Relaxed structures from a DFT study of these cases:
- Hf(NO3)4 adsorbed on a full inhibitor layer of acetylacetone (enol) (bound by Hacac → C5H7O2* + ½ H2; 2.7 per nm²) on bare W(110)
- the reaction Hf(NO3)4 → HfN4O12* (with its ring open) at a full inhibitor layer of acetylacetone (enol) (bound by Hacac → C5H7O2* + ½ H2; 2.7 per nm²) on bare W(110)
- the reaction Hf(NO3)4 → HfN4O12* (with its ring open) at a full inhibitor layer of acetylacetone (enol) (bound by Hacac → C5H7O2* + ½ H2; 2.7 per nm²), less one molecule per cell, on bare W(110)

They can include metastable forms and reference structures, such as a clean host or a free molecule. Learned potentials proposed many of the starting structures, and made any amorphous part.

A slab (C15H21HfN4O18W84), relaxed in r2SCAN+rVV10 with the first 42 atoms held:
143
Lattice="12.9382 0 0 -5.9863 11.47 0 0 0 27.5" pbc="T T F"
W 3.862 0.273 6
W 11.586 0.819 6
W 6.373 1.365 6
W 1.159 1.912 6
W 8.883 2.458 6
W 3.669 3.004 6
W -1.545 3.55 6
W 6.179 4.096 6
W 0.965 4.643 6
W 8.69 5.189 6
W 3.476 5.735 6
W -1.738 6.281 6
W 5.986 6.827 6
W 0.772 7.374 6
W 8.497 7.92 6
W 3.283 8.466 6
W -1.931 9.012 6
W 5.793 9.558 6
W 0.579 10.104 6
W -4.635 10.651 6
W 3.09 11.197 6
W 0 0 8.235
W 7.724 0.546 8.235
W 2.51 1.092 8.235
W 10.235 1.639 8.235
W 5.021 2.185 8.235
W -0.193 2.731 8.235
W 7.531 3.277 8.235
W 2.317 3.823 8.235
W 10.042 4.37 8.235
W 4.828 4.916 8.235
W -0.386 5.462 8.235
W 7.338 6.008 8.235
W 2.124 6.554 8.235
W -3.09 7.101 8.235
W 4.635 7.647 8.235
W -0.579 8.193 8.235
W 7.145 8.739 8.235
W 1.931 9.285 8.235
W -3.283 9.832 8.235
W 4.441 10.378 8.235
W -0.772 10.924 8.235
W 3.839 0.283 10.44
W 1.136 1.88 10.439
W 8.87 2.459 10.446
W 0.957 4.621 10.448
W 0.765 7.359 10.449
W 11.577 0.828 10.451
W 6.379 1.361 10.495
W 3.659 3.007 10.476
W -1.542 3.547 10.493
W 6.151 4.091 10.51
W 8.662 5.212 10.468
W 3.493 5.751 10.526
W -1.752 6.263 10.492
W 5.974 6.83 10.521
W 8.499 7.937 10.481
W 3.278 8.455 10.511
W -1.924 8.99 10.454
W 5.776 9.559 10.46
W 0.606 10.123 10.45
W -4.629 10.635 10.492
W 3.09 11.195 10.457
W -0.142 2.778 12.646
W 2.28 3.731 12.573
W 7.367 6.008 12.632
W 2.06 6.495 12.619
W -0.543 8.207 12.58
W 4.472 10.367 12.568
W -0.773 10.858 12.583
W 7.85 0.51 12.746
W 2.531 1.081 12.654
W 10.196 1.611 12.7
W 4.976 2.073 12.714
W 7.516 3.192 12.662
W 9.968 4.315 12.694
W -0.414 5.465 12.728
W 7.149 8.774 12.672
W 1.885 9.218 12.694
W -3.155 9.828 12.675
W 6.955 11.46 12.715
W -3.101 7.12 12.782
W 4.814 4.922 12.891
W 4.728 7.697 12.876
O 6.602 4.573 13.817
O 2.967 5.06 13.937
O -1.308 6.965 13.885
N 9.017 5.688 13.988
O 2.759 7.787 14.004
O 12.047 1.485 14.097
O 7.364 1.91 14.278
O -0.315 4.077 14.33
O -3.563 8.628 14.331
O 1.523 10.669 14.339
O -3.283 11.251 14.276
O 4.978 6.394 14.383
O 4.7 9.285 14.371
C 10.373 3.09 14.62
C 7.479 10.168 14.557
C 0.138 10.69 14.642
C -4.631 11.407 14.6
C 5.441 0.512 14.65
C 10.772 1.675 14.739
C 5.982 1.884 14.689
C -1.633 4.218 14.748
C 8.015 8.775 14.716
H 4.495 0.432 15.176
H 9.472 3.273 15.206
O 8.673 5.512 15.19
H 6.6 10.267 15.192
H 0.082 8.681 15.426
H 1.602 1.817 15.631
Hf 3.304 6.41 15.621
N 4.371 9.416 15.687
C -0.252 9.686 15.689
C 1.235 0.805 15.827
O 1.197 6.307 15.807
H -1.335 9.66 15.814
H 6.12 3.66 15.892
H -1.427 6.056 15.885
C 5.783 2.626 15.98
C -1.681 5.008 16.029
H 7.97 7.091 16.042
C 7.679 8.136 16.029
C 10.566 1.014 16.055
H 4.954 11.467 16.064
H 0.214 0.872 16.186
H 4.725 2.607 16.245
H 6.611 8.209 16.226
H 9.494 0.965 16.257
O 4.095 8.357 16.259
H 10.291 4.935 16.512
H 1.853 0.362 16.616
N 1.574 7.169 16.647
H 0.218 9.945 16.645
O 3.142 4.495 16.748
H -0.912 4.567 16.673
H 6.346 2.144 16.788
H 8.213 8.666 16.827
H 11.042 1.591 16.857
O 4.564 5.968 17.392
N 4.058 4.804 17.607
O 4.396 4.085 18.494

A slab (C15H21HfN4O18W84, net moment 1.9 μB), relaxed in r2SCAN+rVV10 with the first 42 atoms held:
143
Lattice="12.9382 0 0 -5.9863 11.47 0 0 0 27.5" pbc="T T F"
W 3.862 0.273 6
W 11.586 0.819 6
W 6.373 1.365 6
W 1.159 1.912 6
W 8.883 2.458 6
W 3.669 3.004 6
W -1.545 3.55 6
W 6.179 4.096 6
W 0.965 4.643 6
W 8.69 5.189 6
W 3.476 5.735 6
W -1.738 6.281 6
W 5.986 6.827 6
W 0.772 7.374 6
W 8.497 7.92 6
W 3.283 8.466 6
W -1.931 9.012 6
W 5.793 9.558 6
W 0.579 10.104 6
W -4.635 10.651 6
W 3.09 11.197 6
W 0 0 8.235
W 7.724 0.546 8.235
W 2.51 1.092 8.235
W 10.235 1.639 8.235
W 5.021 2.185 8.235
W -0.193 2.731 8.235
W 7.531 3.277 8.235
W 2.317 3.823 8.235
W 10.042 4.37 8.235
W 4.828 4.916 8.235
W -0.386 5.462 8.235
W 7.338 6.008 8.235
W 2.124 6.554 8.235
W -3.09 7.101 8.235
W 4.635 7.647 8.235
W -0.579 8.193 8.235
W 7.145 8.739 8.235
W 1.931 9.285 8.235
W -3.283 9.832 8.235
W 4.441 10.378 8.235
W -0.772 10.924 8.235
W 3.842 0.28 10.438
W 1.141 1.889 10.434
W 8.874 2.466 10.443
W 0.765 7.368 10.445
W 0.606 10.122 10.446
W 3.089 11.195 10.445
W 11.584 0.831 10.452
W 6.381 1.363 10.497
W 3.665 3.008 10.488
W -1.544 3.555 10.503
W 6.154 4.086 10.512
W 0.958 4.624 10.452
W 8.665 5.211 10.477
W 3.48 5.736 10.505
W -1.753 6.261 10.508
W 5.986 6.829 10.505
W 8.492 7.946 10.491
W 3.275 8.457 10.499
W -1.926 8.992 10.462
W 5.773 9.564 10.461
W -4.631 10.631 10.494
W 2.276 3.741 12.584
W 7.357 6.022 12.636
W 2.075 6.508 12.62
W -0.541 8.208 12.587
W 4.492 10.361 12.581
W -0.762 10.858 12.576
W 0.058 0.056 12.705
W 7.864 0.49 12.732
W 2.538 1.093 12.658
W 10.192 1.606 12.659
W 4.989 2.058 12.727
W -0.156 2.8 12.663
W 7.54 3.187 12.66
W -0.389 5.483 12.711
W 1.906 9.219 12.692
W -3.178 9.841 12.68
W 9.948 4.323 12.75
W -3.137 7.158 12.779
W 4.717 7.575 12.754
W 7.076 8.818 12.795
W 4.812 4.894 12.92
O 6.604 4.558 13.808
O 2.959 5.087 13.937
O -1.33 6.949 13.865
O 5.288 9.097 13.904
N 8.992 5.703 13.99
O 2.854 7.827 13.973
O 12.046 1.455 14.09
O 7.372 1.89 14.256
O -0.464 4.093 14.306
O 1.533 10.658 14.336
O -3.226 11.28 14.287
O 4.988 6.39 14.375
O -3.546 8.667 14.361
C 1.431 0.006 14.623
C 7.527 10.269 14.572
C 0.152 10.673 14.642
C 5.458 0.494 14.659
C 10.758 1.562 14.712
C 5.998 1.864 14.696
C 10.334 2.951 14.752
C -1.789 4.156 14.777
C 8.039 8.849 14.759
H 4.515 0.414 15.188
O 8.601 5.611 15.186
H 6.644 10.386 15.194
H 9.406 3.079 15.306
H 0.099 8.652 15.401
H 4.663 11.045 15.523
Hf 3.329 6.506 15.647
H 1.804 1.861 15.655
C -0.235 9.654 15.677
C 10.456 0.608 15.817
C 1.322 0.896 15.834
O 1.22 6.381 15.845
H -1.317 9.627 15.806
H 6.166 3.634 15.904
H -1.576 6.014 15.875
C 5.83 2.6 15.994
C -1.817 4.968 16.047
H 9.393 0.676 16.054
H 0.29 1.074 16.122
C 7.694 8.268 16.095
H 7.989 7.225 16.151
H 4.779 2.584 16.284
H 6.62 8.347 16.263
O 3.907 8.454 16.364
H 10.166 4.894 16.553
H 0.239 9.9 16.634
H 1.834 0.402 16.667
H 11.024 0.832 16.727
H -1.035 4.544 16.688
O 3.261 4.534 16.657
H 6.41 2.113 16.787
N 1.616 7.159 16.778
H 8.207 8.831 16.884
N 4.335 9.012 17.349
O 4.606 6.032 17.398
N 4.14 4.845 17.556
O 4.478 4.106 18.426
